LaZnGe2Si (I4mm)

This crystal was derived from LaZnAl2Si (I4mm; itself a constructed crystal) by replacing Al by Ge.

Our DFT code relaxed the cell in r2SCAN, with our DFT code's soft PAW datasets, plane waves to 500 eV, Gaussian smearing of 0.1 eV. A copy was also relaxed with PBEsol (our DFT code).

Computing times, on virtual CPUs of a shared AMD EPYC server
Method | k-points | One run
r2SCAN (our DFT code) | 9×9×9 | 51 s on 1 CPU
PBEsol (our DFT code) | 9×9×9 | 25 s on 1 CPU
r2SCAN+SOC (our DFT code) | 9×9×9 | 2 min on 1 CPU
r2SCAN-L (VASP) | 9×9×9 | not given
HSE06 (our DFT code) | 7×7×7 | 46 s on 4 CPUs
One run is the wall time to compute the 5-atom cell from scratch, at fixed geometry with those k-points, plus any analysis of its bands, orbitals and charges, which differs between methods.

The cell's proportions changed by 30% as it relaxed. The plasma energy is the unscreened one, from the bands' slopes on the Fermi surface, which was sampled on a fine grid of its own, and not on the k-mesh. It is not the plasmon's energy, which is shifted by transitions between bands. Among metals that have been measured, Drude fits to optical data mostly come within 10% of such values for simple and noble metals. They are up to about 40% lower for transition metals and their compounds, and lower still for strongly correlated ones. The mean over directions is a root mean square, and can be far from the value in any one direction: here the values in the basal plane and along c differ by a factor of up to 3.1. The product ρλ of resistivity and mean free path follows from the Fermi surface alone, which was sampled on a fine grid of its own, and not on the k-mesh. It assumes one mean free path λ for all electrons, and gives neither ρ nor λ by itself. The smaller it is, the less resistivity a thin film's or wire's surfaces add. As a guide to real films it is rough: among metals that have been measured, fits to resistivity against thickness match it for some, and are larger for most, at times tenfold. The mean over directions is a harmonic one, and can be far from the value in any one direction: here the values in the basal plane and along c differ by a factor of up to 6.9.

The crystal is tetragonal (I4mm). Its primitive cell in extended XYZ format, in Å:
5
Lattice="-4.6949 0 0 0 4.6949 0 2.3475 -2.3475 -4.5847" pbc="T T T"
Ge -2.347 0 -2.375
Ge 0 2.347 -2.375
Si 0 0 -3.398
Zn -2.347 2.347 -1.245
La 0 0 -0.074

At 0 K, the machine-learned potential MACE-MPA-0 finds no imaginary vibration in a supercell of 40 atoms.

Formation energy (eV/atom): r2SCAN gives −0.368, PBEsol gives −0.406
Volume per atom (Å³): r2SCAN gives 20.21, PBEsol gives 19.64
Drude plasma energy (mean over directions), in eV: r2SCAN gives 5.94, PBEsol gives 5.87
Resistivity times mean free path, ρλ (mean over directions), in 10⁻¹⁶ Ω m²: r2SCAN gives 13.7, PBEsol gives 13.2

It has no band gap in r2SCAN. It has none in HSE06 either.